Relaxed structures from a DFT study of Fe in place of Ti paired with a vacancy of O at the 180° domain wall on (100) in tetragonal PbTiO3

They can include metastable forms and reference structures, such as a clean host or a free molecule. Learned potentials proposed many of the starting structures, and made any amorphous part.

The defect with the wall at one place (FeO107Pb36Ti35, charge +1, net moment 5 μB), relaxed in r2SCAN+rVV10:
179
Lattice="8.2658 0 0 0 7.8106 0 0.0004 0.0001 35.1343" pbc="T T T"
Pb 4.101 0.194 0.008
Pb 8.232 0.194 0.01
O 2.045 1.862 -0.001
O 6.178 1.871 -0.001
Pb 4.103 4.099 0.007
Pb 8.235 4.099 0.008
O 2.045 5.785 -0.001
O 6.178 5.775 -0.001
O 0.081 1.924 1.922
O 4.213 1.923 1.922
Ti 1.892 2.009 1.947
Ti 6.024 2.009 1.947
O 0.081 5.828 1.923
O 4.213 5.829 1.922
Ti 1.892 5.914 1.947
Ti 6.024 5.914 1.947
O 2.154 3.882 1.958
O 6.285 3.882 1.966
O 2.152 7.788 1.974
O 6.287 7.787 1.965
Pb 3.77 0.03 3.906
Pb 7.904 0.03 3.906
O 2.187 1.936 3.912
O 6.32 1.928 3.911
Pb 3.77 3.935 3.906
Pb 7.904 3.935 3.906
O 2.186 5.827 3.912
O 6.32 5.834 3.911
O 0.097 1.938 5.863
O 4.229 1.937 5.863
Ti 1.867 1.95 5.859
Ti 5.999 1.951 5.858
O 2.19 3.893 5.88
O 6.324 3.893 5.868
O 0.097 5.844 5.863
O 4.229 5.845 5.863
Ti 1.867 5.856 5.86
Ti 6 5.856 5.856
O 2.193 7.798 5.861
O 6.324 7.798 5.868
O 2.187 1.923 7.827
O 6.321 1.938 7.822
Pb 3.771 3.902 7.808
Pb 7.904 3.899 7.805
O 6.321 5.845 7.82
O 2.189 5.859 7.825
Pb 3.769 7.803 7.804
Pb 7.904 7.805 7.806
O 0.101 1.94 9.784
Ti 1.871 1.947 9.771
O 4.23 1.942 9.787
Ti 6.001 1.943 9.767
O 2.194 3.892 9.76
O 6.328 3.892 9.777
O 0.099 5.844 9.779
Ti 1.867 5.843 9.774
O 4.233 5.842 9.784
Ti 6.005 5.846 9.763
O 2.189 7.798 9.816
O 6.326 7.799 9.782
Pb 7.915 0.003 11.703
O 6.333 1.944 11.731
O 2.187 1.984 11.749
Pb 3.771 3.898 11.704
Pb 7.92 3.886 11.705
O 2.186 5.795 11.744
O 6.332 5.837 11.726
Pb 3.771 7.801 11.688
O 2.223 7.794 13.612
O 0.106 1.927 13.698
Ti 1.872 1.935 13.7
Ti 6.023 1.948 13.678
O 4.24 1.963 13.714
O 6.341 3.889 13.695
O 4.248 5.804 13.712
O 0.084 5.857 13.696
Ti 1.853 5.867 13.7
Ti 6.046 5.859 13.657
O 6.288 7.796 13.68
O 2.183 3.889 13.805
Pb 3.871 4.021 15.52
Pb 3.913 7.802 15.472
O 6.302 1.941 15.638
O 6.295 5.818 15.622
Pb 7.952 0.003 15.691
O 2.185 1.723 15.69
Pb 7.872 3.92 15.655
O 2.207 5.992 15.654
O 6.278 0 17.556
O 0.176 1.789 17.572
O 4.127 1.805 17.58
Ti 5.916 1.939 17.577
Ti 1.957 2.102 17.577
O 2.118 3.874 17.581
O 6.268 3.87 17.563
Fe 1.881 5.745 17.577
O 4.198 5.925 17.568
Ti 5.988 5.894 17.577
O 0.05 5.959 17.581
Pb 7.973 0.069 19.449
O 2.151 1.659 19.448
O 6.287 1.915 19.49
Pb 7.879 3.97 19.5
O 6.265 5.805 19.511
O 2.199 5.999 19.492
Pb 3.938 0.049 19.696
Pb 3.909 4.094 19.661
O 2.097 3.866 21.273
O 0.062 1.902 21.44
O 4.202 1.94 21.434
Ti 1.878 1.995 21.435
O 6.268 3.873 21.418
O 4.215 5.766 21.448
Ti 1.861 5.929 21.437
O 6.205 7.781 21.448
Ti 6.04 2.017 21.479
O 0.038 5.84 21.461
Ti 6.084 5.927 21.503
O 2.145 7.776 21.571
Pb 0.093 0.173 23.449
O 6.125 1.886 23.409
O 1.961 1.989 23.39
O 1.992 5.676 23.395
O 6.112 5.787 23.418
Pb 4.219 0.162 23.489
Pb 0.115 4.034 23.469
Pb 4.18 4.092 23.457
O 3.985 1.93 25.311
O 8.123 1.928 25.325
O 3.982 5.83 25.312
O 8.129 5.838 25.318
O 1.909 7.793 25.278
Ti 2.182 2.002 25.36
Ti 6.32 2.004 25.365
O 1.895 3.886 25.409
O 6.039 3.888 25.371
Ti 2.177 5.902 25.355
Ti 6.33 5.901 25.371
O 6.03 7.791 25.358
Pb 4.443 0.028 27.347
O 1.894 1.897 27.305
O 6.016 1.928 27.312
Pb 0.308 3.935 27.349
Pb 4.441 3.935 27.342
O 6.021 5.84 27.313
O 1.887 5.872 27.304
Pb 0.304 0.029 27.352
O 1.891 3.894 29.238
O 3.984 1.935 29.267
O 8.116 1.935 29.26
Ti 2.213 1.958 29.28
Ti 6.343 1.96 29.28
O 6.02 3.894 29.26
O 3.983 5.845 29.265
O 8.117 5.844 29.264
Ti 2.212 5.867 29.279
Ti 6.344 5.865 29.283
O 1.884 7.799 29.278
O 6.021 7.799 29.262
Pb 0.311 0.035 31.243
Pb 4.443 0.035 31.243
O 1.894 1.941 31.218
O 6.029 1.928 31.22
Pb 0.312 3.94 31.243
Pb 4.443 3.94 31.243
O 1.896 5.82 31.218
O 6.028 5.832 31.22
O 4.003 1.922 33.206
O 8.137 1.922 33.207
Ti 2.192 2.007 33.194
Ti 6.327 2.007 33.193
O 1.931 3.881 33.171
O 6.066 3.881 33.162
O 4.004 5.826 33.206
O 8.137 5.826 33.206
Ti 2.193 5.912 33.193
Ti 6.326 5.912 33.193
O 1.935 7.787 33.151
O 6.066 7.787 33.163
